Relaxed structures: Pm-3m SrMg(100) on Pnma IrSi(011)

7 cells of SrMg(100) on 3 of IrSi(011), with [021] along [11-1]; the film is strained by +0.5% and −5.0% in the plane and +3.1% along its normal. The learned potential PET-MAD placed the film on the substrate, for up to three pairs of terminations. DFT then relaxed up to 6 Å on each side of the interface, with the rest of the substrate held and the rest of the film rigid, and the same atoms of each slab alone.

The interface (48 Ir, 21 Mg, 48 Si and 21 Sr atoms), relaxed in r2SCAN+rVV10:
138
Lattice="5.5291 7.0378 0 -11.0582 7.0378 0 0 0 35.84" pbc="T T F"
Si -4.554 4.537 6.925
Si 0.975 4.537 6.925
Si -9.27 8.051 6.922
Si -3.741 8.051 6.922
Si 1.788 8.051 6.922
Si -4.554 11.574 6.925
Ir -2.745 3.061 7.551
Ir -5.55 6.583 7.555
Ir -0.021 6.583 7.555
Ir -8.274 10.098 7.551
Ir -2.745 10.098 7.551
Ir -5.55 13.62 7.555
Ir 0.074 2.496 7.767
Ir -8.369 6.018 7.777
Ir -2.84 6.018 7.777
Ir 2.689 6.018 7.777
Ir -5.455 9.534 7.767
Ir 0.074 9.534 7.767
Si -6.577 4.549 8.431
Si -1.048 4.549 8.431
Si -7.247 8.07 8.426
Si -1.718 8.07 8.426
Si 3.811 8.07 8.426
Si -6.577 11.587 8.431
Si -3.796 2.49 9.573
Si 1.733 2.49 9.573
Si -4.504 6.008 9.577
Si 1.025 6.008 9.577
Si -3.796 9.528 9.573
Si -4.504 13.046 9.577
Ir 0.002 0.98 10.372
Ir -2.772 4.497 10.371
Ir 2.757 4.497 10.371
Ir -5.527 8.018 10.372
Ir 0.002 8.018 10.372
Ir -2.772 11.535 10.371
Ir -5.548 4.019 10.562
Ir -0.018 4.019 10.562
Ir -8.279 7.537 10.555
Ir -2.75 7.537 10.555
Ir 2.779 7.537 10.555
Ir -5.548 11.057 10.562
Si -1.775 2.514 11.381
Si -6.522 6.035 11.382
Si -0.993 6.035 11.382
Si 4.536 6.035 11.382
Si -7.304 9.552 11.381
Si -1.775 9.552 11.381
Si -3.78 3.97 12.442
Si 1.742 3.97 12.436
Si -10.031 7.479 12.44
Si -4.492 7.48 12.431
Si 1.02 7.481 12.436
Si -3.766 11.021 12.446
Ir -0.031 2.481 13.162
Ir -8.264 6.014 13.239
Ir -2.733 6.003 13.2
Ir 2.792 6.008 13.182
Ir -5.543 9.521 13.154
Ir -0.018 9.517 13.178
Ir -2.791 2.016 13.523
Ir -5.494 5.523 13.532
Ir 0.024 5.526 13.518
Ir -2.772 9.05 13.514
Ir -8.316 9.055 13.512
Ir -5.498 12.57 13.528
Si -6.563 7.559 14.221
Si -7.228 11.072 14.239
Si -1.717 4.026 14.283
Si -1.038 7.553 14.268
Si 4.456 7.554 14.255
Si -1.681 11.058 14.281
Si 0.977 2.01 15.291
Si -3.738 5.535 15.347
Si 1.76 5.558 15.329
Si -4.492 9.072 15.284
Si 0.988 9.094 15.336
Si -3.768 12.556 15.386
Ir -8.264 7.56 16.134
Ir -0.03 4.026 16.154
Ir -2.713 7.557 16.167
Ir 2.778 7.573 16.201
Ir -5.553 11.085 16.191
Ir 2.721 3.531 16.284
Ir -5.521 4.069 16.261
Ir -11.029 7.029 16.271
Ir -5.496 7.039 16.287
Ir 0.045 7.041 16.315
Ir -2.775 10.551 16.326
Ir -2.788 3.551 16.363
Si -6.549 9.076 16.879
Si -1.075 2.032 17.105
Si -7.268 5.534 17.058
Si 3.807 5.585 17.053
Si -1.043 9.074 17.133
Si -1.646 5.566 17.161
Mg 1.346 1.878 17.985
Mg -4.073 8.921 18.013
Mg -4.049 5.685 18.14
Mg 1.368 8.954 18.094
Mg 1.253 5.244 18.164
Sr -4.253 12.415 18.803
Mg -7.102 7.383 18.856
Mg -7.096 10.733 18.89
Sr -0.875 11.027 19.64
Sr 3.698 7.189 19.652
Sr -1.512 3.737 19.78
Sr -1.376 7.407 19.791
Sr -5.147 8.626 21.133
Sr -9.049 9.47 21.181
Mg 1.091 5.737 21.738
Mg -3.845 5.452 21.954
Mg 1.346 9.059 21.957
Mg -7.591 6.341 22.085
Mg -6.542 11.707 22.061
Mg -2.498 10.106 22.539
Mg -0.436 0.745 22.679
Sr -1.878 3.407 24.694
Sr -5.827 4.412 24.694
Sr 2.861 6.423 24.694
Sr -1.088 7.428 24.694
Sr -5.037 8.434 24.694
Sr -8.987 9.439 24.694
Sr -4.247 12.456 24.694
Mg -0.301 0.889 26.845
Mg 0.489 4.911 26.845
Mg -3.46 5.917 26.845
Mg -7.41 6.922 26.845
Mg 1.279 8.933 26.845
Mg -2.67 9.938 26.845
Mg -6.62 10.944 26.845
Sr -1.882 3.404 28.981
Sr -5.831 4.41 28.981
Sr 2.857 6.421 28.981
Sr -1.092 7.426 28.981
Sr -5.041 8.431 28.981
Sr -8.991 9.437 28.981
Sr -4.251 12.453 28.981

The strained slab of Pm-3m SrMg(100) alone (21 Mg and 21 Sr atoms), relaxed in r2SCAN+rVV10:
42
Lattice="5.5291 7.0378 0 -11.0582 7.0378 0 0 0 24" pbc="T T F"
Mg -0.448 1.358 6.581
Mg 0.343 4.703 6.601
Mg -3.552 6.11 6.642
Mg -7.094 7.209 6.603
Mg 1.507 8.987 6.579
Mg -3.001 9.591 6.589
Mg -6.505 10.473 6.607
Sr -4.245 12.48 8.617
Sr -5.888 4.367 8.705
Sr 2.879 6.383 8.673
Sr -1.043 7.423 8.785
Sr -1.931 3.446 8.916
Sr -9.002 9.428 8.878
Sr -5.032 8.405 9.022
Mg -0.328 0.796 10.939
Mg 0.519 4.955 10.978
Mg -3.478 5.88 10.997
Mg -7.458 6.812 10.973
Mg 1.275 8.899 10.963
Mg -2.656 10.009 10.972
Mg -6.603 11.047 10.952
Sr -1.885 3.392 13.094
Sr -5.834 4.398 13.094
Sr 2.854 6.409 13.094
Sr -1.095 7.414 13.094
Sr -5.045 8.419 13.094
Sr -8.994 9.425 13.094
Sr -4.255 12.441 13.094
Mg -0.308 0.875 15.246
Mg 0.482 4.897 15.246
Mg -3.467 5.902 15.246
Mg -7.417 6.907 15.246
Mg 1.272 8.918 15.246
Mg -2.678 9.924 15.246
Mg -6.627 10.929 15.246
Sr -1.889 3.39 17.382
Sr -5.838 4.395 17.382
Sr 2.85 6.406 17.382
Sr -1.099 7.412 17.382
Sr -5.048 8.417 17.382
Sr -8.998 9.422 17.382
Sr -4.259 12.439 17.382

The interface (48 Ir, 21 Mg, 48 Si and 21 Sr atoms), relaxed in r2SCAN+rVV10:
138
Lattice="5.5291 7.0378 0 -11.0582 7.0378 0 0 0 36" pbc="T T F"
Si -4.554 4.537 6.525
Si 0.975 4.537 6.525
Si -9.27 8.051 6.521
Si -3.741 8.051 6.521
Si 1.788 8.051 6.521
Si -4.554 11.574 6.525
Ir -2.745 3.061 7.151
Ir -5.55 6.583 7.154
Ir -0.021 6.583 7.154
Ir -8.274 10.098 7.151
Ir -2.745 10.098 7.151
Ir -5.55 13.62 7.154
Ir 0.074 2.496 7.367
Ir -8.369 6.018 7.377
Ir -2.84 6.018 7.377
Ir 2.689 6.018 7.377
Ir -5.455 9.534 7.367
Ir 0.074 9.534 7.367
Si -6.577 4.549 8.03
Si -1.048 4.549 8.03
Si -7.247 8.07 8.025
Si -1.718 8.07 8.025
Si 3.811 8.07 8.025
Si -6.577 11.587 8.03
Si -3.796 2.49 9.172
Si 1.733 2.49 9.172
Si -4.504 6.008 9.177
Si 1.025 6.008 9.177
Si -3.796 9.528 9.172
Si -4.504 13.046 9.177
Ir 0.002 0.98 9.972
Ir -2.772 4.497 9.971
Ir 2.757 4.497 9.971
Ir -5.527 8.018 9.972
Ir 0.002 8.018 9.972
Ir -2.772 11.535 9.971
Ir -5.548 4.019 10.161
Ir -0.018 4.019 10.161
Ir -8.279 7.537 10.155
Ir -2.75 7.537 10.155
Ir 2.779 7.537 10.155
Ir -5.548 11.057 10.161
Si -1.775 2.514 10.981
Si -6.522 6.035 10.982
Si -0.993 6.035 10.982
Si 4.536 6.035 10.982
Si -7.304 9.552 10.981
Si -1.775 9.552 10.981
Si -3.794 3.931 12.027
Si 1.032 7.447 12.034
Si -4.521 7.474 12.034
Si -3.8 10.988 12.04
Si 1.767 3.942 12.058
Si -10.046 7.468 12.054
Ir -0.024 2.459 12.85
Ir -8.269 5.997 12.823
Ir -2.746 5.984 12.787
Ir 2.807 5.973 12.847
Ir -5.561 9.499 12.821
Ir -0.026 9.489 12.811
Ir 0.035 5.483 13.039
Ir -2.8 8.995 13.05
Ir -2.788 1.951 13.063
Ir -5.501 5.489 13.06
Ir -8.318 9.017 13.085
Ir -5.501 12.51 13.087
Si -1.72 11.04 13.75
Si -1.756 4.003 13.761
Si -6.58 7.515 13.81
Si -1.048 7.495 13.803
Si 4.515 7.501 13.866
Si -7.226 11.014 13.909
Si -3.788 5.407 14.932
Si 1.04 8.895 14.934
Si 1.043 1.853 15.026
Si 1.779 5.383 14.983
Si -4.565 8.936 14.972
Si -3.824 12.446 15.017
Ir -0.07 3.907 15.487
Ir -5.574 3.885 15.598
Ir -8.229 7.405 15.638
Ir -2.727 7.446 15.644
Ir 2.829 7.449 15.662
Ir -2.801 10.398 15.701
Ir -2.81 3.393 15.792
Ir -5.501 6.873 15.799
Ir 0.043 6.867 15.804
Ir -5.583 10.964 15.801
Ir -8.329 10.391 15.908
Ir -5.497 13.948 15.906
Si -1.022 8.916 16.512
Si -1.022 1.992 16.642
Si -7.268 5.312 16.596
Si -1.749 5.43 16.555
Si 3.691 5.462 16.713
Si -6.49 8.885 16.692
Sr -4.331 5.423 18.242
Sr 0.675 4.476 18.32
Sr 1.467 8.56 18.262
Sr -3.547 9.413 18.341
Sr -8.077 7.173 18.776
Sr 4.896 7.236 19.011
Sr -6.891 10.704 19.093
Mg -1.389 6.849 20.514
Mg -1.912 3.25 20.691
Mg -6.643 4.234 20.691
Mg 2.244 6.034 21.04
Mg -5.417 8.063 21.005
Mg -4.357 11.975 21.121
Mg 1.493 2.345 21.163
Sr 0.876 8.713 22.831
Sr -3.891 5.552 22.905
Sr -0.75 0.553 23.08
Sr -7.819 6.693 23.139
Sr -3.017 9.501 23.085
Sr -6.989 10.654 23.131
Sr 0.022 4.681 23.221
Mg -2.294 3.103 25.232
Mg -6.243 4.109 25.232
Mg 2.446 6.119 25.232
Mg -1.504 7.125 25.232
Mg -5.453 8.13 25.232
Mg -9.403 9.136 25.232
Mg -4.663 12.152 25.232
Sr -0.716 0.586 27.391
Sr 0.074 4.607 27.391
Sr -3.876 5.613 27.391
Sr -7.825 6.618 27.391
Sr 0.863 8.629 27.391
Sr -3.086 9.634 27.391
Sr -7.035 10.64 27.391
Mg -2.295 3.098 29.53
Mg -6.245 4.104 29.53
Mg 2.444 6.115 29.53
Mg -1.506 7.12 29.53
Mg -5.455 8.125 29.53
Mg -9.404 9.131 29.53
Mg -4.665 12.147 29.53

The strained slab of Pm-3m SrMg(100) alone (21 Mg and 21 Sr atoms), relaxed in r2SCAN+rVV10:
42
Lattice="5.5291 7.0378 0 -11.0582 7.0378 0 0 0 24" pbc="T T F"
Sr -0.71 0.628 6.649
Sr 0.085 4.641 6.649
Sr -3.864 5.649 6.641
Sr -7.822 6.65 6.633
Sr 0.872 8.664 6.639
Sr -3.074 9.667 6.647
Sr -7.019 10.685 6.635
Mg -2.294 3.135 8.767
Mg -6.235 4.14 8.764
Mg 2.454 6.155 8.771
Mg -1.493 7.153 8.764
Mg -5.458 8.165 8.762
Mg -9.378 9.16 8.764
Mg -4.656 12.183 8.765
Sr -0.704 0.621 10.914
Sr 0.086 4.64 10.911
Sr -3.866 5.653 10.913
Sr -7.812 6.646 10.919
Sr 0.871 8.665 10.921
Sr -3.076 9.668 10.912
Sr -7.024 10.674 10.919
Mg 1.663 2.128 13.069
Mg -2.286 3.134 13.069
Mg -6.235 4.139 13.069
Mg 2.453 6.15 13.069
Mg -1.496 7.155 13.069
Mg -5.446 8.161 13.069
Mg -4.656 12.182 13.069
Sr -0.708 0.616 15.228
Sr 0.081 4.638 15.228
Sr -3.868 5.643 15.228
Sr -7.817 6.649 15.228
Sr 0.871 8.659 15.228
Sr -3.078 9.665 15.228
Sr -7.027 10.67 15.228
Mg 1.662 2.123 17.366
Mg -2.288 3.129 17.366
Mg -6.237 4.134 17.366
Mg 2.451 6.145 17.366
Mg -1.498 7.151 17.366
Mg -5.447 8.156 17.366
Mg -4.657 12.178 17.366
